Relaxed structures: Fm-3m Au(111) on P63mc Ru7B3(0001)

7 cells of Au(111) on 1 of Ru7B3(0001), with [12-3] along [11-20]; the film is strained by −3.1% and −3.1% in the plane and +4.2% along its normal. The learned potential PET-MAD placed the film on the substrate, for up to three pairs of terminations. DFT then relaxed up to 6 Å on each side of the interface, with the rest of the substrate held and the rest of the film rigid, and the same atoms of each slab alone.

The interface (Au35B15Ru35), relaxed in r2SCAN+rVV10:
85
Lattice="7.4536 0 0 -3.7268 6.455 0 0 0 35.84" pbc="T T F"
B 2.046 1.179 6.722
B 5.413 1.178 6.723
B 3.731 4.094 6.723
Ru 0.003 1.609 6.945
Ru -2.332 5.648 6.946
Ru 2.337 5.647 6.947
Ru 3.727 0.47 7.575
Ru 2.274 2.991 7.575
Ru 5.185 2.991 7.572
Ru 0.003 4.304 7.642
B 0.001 2.462 8.812
B -1.594 5.22 8.812
B 1.595 5.223 8.812
Ru 1.399 0.806 9.104
Ru 6.054 0.808 9.103
Ru 3.728 4.838 9.106
Ru 3.724 2.15 9.908
Ru -1.411 3.486 10.003
Ru 1.411 3.488 10.004
Ru -0.001 5.93 10.004
B 2.124 1.225 11.081
B 5.33 1.225 11.08
B 3.726 4.003 11.08
Ru 0 1.571 11.51
Ru -2.366 5.67 11.51
Ru 2.366 5.67 11.51
Ru -0.001 4.304 12.267
Ru 3.727 0.555 12.362
Ru 2.347 2.95 12.36
Ru 5.11 2.945 12.363
B -0.004 2.45 13.409
B -1.603 5.232 13.407
B 1.606 5.226 13.41
Ru 1.369 0.792 13.833
Ru 6.08 0.788 13.833
Ru 3.731 4.873 13.833
Ru 3.732 2.151 14.675
Ru -1.352 3.524 14.72
Ru 1.355 3.517 14.719
Ru -0.001 5.865 14.719
B 2.106 1.221 15.814
B 5.346 1.199 15.822
B 3.746 4.022 15.818
Ru 0 1.571 16.079
Ru -2.368 5.673 16.095
Ru 2.366 5.663 16.08
Ru 0.007 4.298 16.826
Ru 3.717 0.556 16.98
Ru 5.115 2.929 16.978
Ru 2.364 2.955 16.974
Au 5.891 0.313 18.7
Au 1.106 1.161 18.674
Au 4.237 4.887 18.726
Au 3.743 2.126 19.337
Au -0.962 3 19.271
Au 1.612 4.057 19.283
Au -0.588 5.77 19.282
Au -3.689 6.44 21.199
Au 2.664 0.894 21.65
Au 5.385 1.802 21.64
Au 3.239 3.707 21.642
Au 0.572 2.724 21.654
Au -1.584 4.599 21.658
Au 1.121 5.533 21.657
Au 4.308 0.629 24.083
Au -0.483 1.551 24.083
Au 2.179 2.473 24.083
Au 4.841 3.395 24.083
Au 0.049 4.317 24.083
Au 2.711 5.239 24.083
Au -2.081 6.161 24.083
Au 5.907 0.314 26.565
Au 1.115 1.236 26.565
Au 3.777 2.159 26.565
Au -1.014 3.081 26.565
Au 1.648 4.003 26.565
Au 4.31 4.925 26.565
Au -0.482 5.847 26.565
Au 0.052 0.007 29.11
Au 2.714 0.929 29.11
Au 5.376 1.851 29.11
Au 0.585 2.773 29.11
Au 3.247 3.696 29.11
Au -1.545 4.618 29.11
Au 1.117 5.54 29.11

The strained slab of Fm-3m Au(111) alone (Au35), relaxed in r2SCAN+rVV10:
35
Lattice="7.4536 0 0 -3.7268 6.455 0 0 0 24" pbc="T T F"
Au 5.9 0.263 7.018
Au 1.109 1.185 7.018
Au 3.771 2.108 7.018
Au -1.021 3.03 7.019
Au 1.641 3.952 7.019
Au 4.303 4.874 7.018
Au -0.489 5.796 7.019
Au 2.708 0.881 9.547
Au 5.37 1.803 9.546
Au 0.578 2.725 9.547
Au 3.24 3.647 9.547
Au -1.552 4.569 9.547
Au 1.11 5.491 9.547
Au -3.681 6.413 9.546
Au 4.316 0.581 12.005
Au -0.476 1.503 12.005
Au 2.186 2.426 12.005
Au 4.848 3.348 12.005
Au 0.057 4.27 12.005
Au 2.719 5.192 12.005
Au -2.073 6.114 12.005
Au 5.914 0.267 14.487
Au 1.123 1.189 14.487
Au 3.785 2.111 14.487
Au -1.007 3.033 14.487
Au 1.655 3.955 14.487
Au 4.317 4.878 14.487
Au -0.474 5.8 14.487
Au 2.722 0.882 17.032
Au 5.384 1.804 17.032
Au 0.592 2.726 17.032
Au 3.254 3.648 17.032
Au -1.537 4.571 17.032
Au 1.125 5.493 17.032
Au -3.667 6.415 17.032

The interface (Au35B15Ru35), relaxed in r2SCAN+rVV10:
85
Lattice="7.4536 0 0 -3.7268 6.455 0 0 0 35.84" pbc="T T F"
Ru 3.722 2.145 6.661
Ru -1.298 3.55 6.733
Ru 1.302 3.549 6.734
Ru 0.004 5.793 6.734
B 2.018 1.162 7.313
B 5.436 1.162 7.307
B 3.728 4.12 7.31
Ru 0 1.593 7.987
Ru -2.344 5.653 7.987
Ru 2.346 5.654 7.989
Ru 3.727 0.63 8.873
Ru 2.413 2.906 8.875
Ru 5.037 2.905 8.873
Ru -0.006 4.303 8.892
B 0.001 2.413 9.939
B -1.639 5.246 9.945
B 1.634 5.247 9.94
Ru 1.386 0.799 10.359
Ru 6.066 0.799 10.359
Ru 3.726 4.852 10.36
Ru 3.725 2.151 11.188
Ru -1.373 3.508 11.199
Ru 1.368 3.511 11.2
Ru -0.002 5.885 11.202
B 2.129 1.226 12.336
B 5.322 1.226 12.335
B 3.729 3.995 12.336
Ru -0.002 1.611 12.666
Ru -2.325 5.645 12.67
Ru 2.33 5.645 12.666
Ru 3.728 0.461 13.549
Ru 2.268 2.993 13.544
Ru 5.188 2.99 13.547
Ru -0.002 4.301 13.563
B 0.004 2.493 14.746
B -1.568 5.202 14.749
B 1.56 5.213 14.742
Ru 1.377 0.793 14.849
Ru 3.726 4.864 14.848
Ru 6.079 0.79 14.852
Ru 3.722 2.154 15.733
Ru -1.514 3.415 16.013
Ru 1.519 3.436 16.006
Ru -0.003 6.056 16.018
B 2.16 1.239 16.802
B 5.295 1.25 16.802
B 3.719 3.96 16.806
Ru 0.017 1.558 17.015
Ru -2.377 5.655 17.015
Ru 2.373 5.687 17.018
Au 2.625 0.928 18.911
Au 5.344 1.82 18.912
Au 3.212 3.721 18.919
Au 0.605 2.84 19.297
Au -1.579 4.522 19.31
Au 0.97 5.571 19.301
Au 0 0.004 19.385
Au 3.713 2.151 21.32
Au 5.826 0.322 21.716
Au 1.072 1.237 21.72
Au -1.094 3.057 21.709
Au 1.603 3.99 21.71
Au 4.24 4.896 21.719
Au -0.551 5.859 21.71
Au 4.239 0.575 24.15
Au -0.553 1.497 24.15
Au 2.109 2.419 24.15
Au 4.771 3.342 24.15
Au -0.02 4.264 24.15
Au 2.642 5.186 24.15
Au -2.15 6.108 24.15
Au 2.648 0.88 26.632
Au 5.31 1.802 26.632
Au 0.519 2.725 26.632
Au 3.181 3.647 26.632
Au -1.611 4.569 26.632
Au 1.051 5.491 26.632
Au 3.713 6.413 26.632
Au 5.843 0.267 29.177
Au 1.052 1.189 29.177
Au 3.714 2.112 29.177
Au -1.078 3.034 29.177
Au 1.584 3.956 29.177
Au 4.246 4.878 29.177
Au -0.545 5.8 29.177
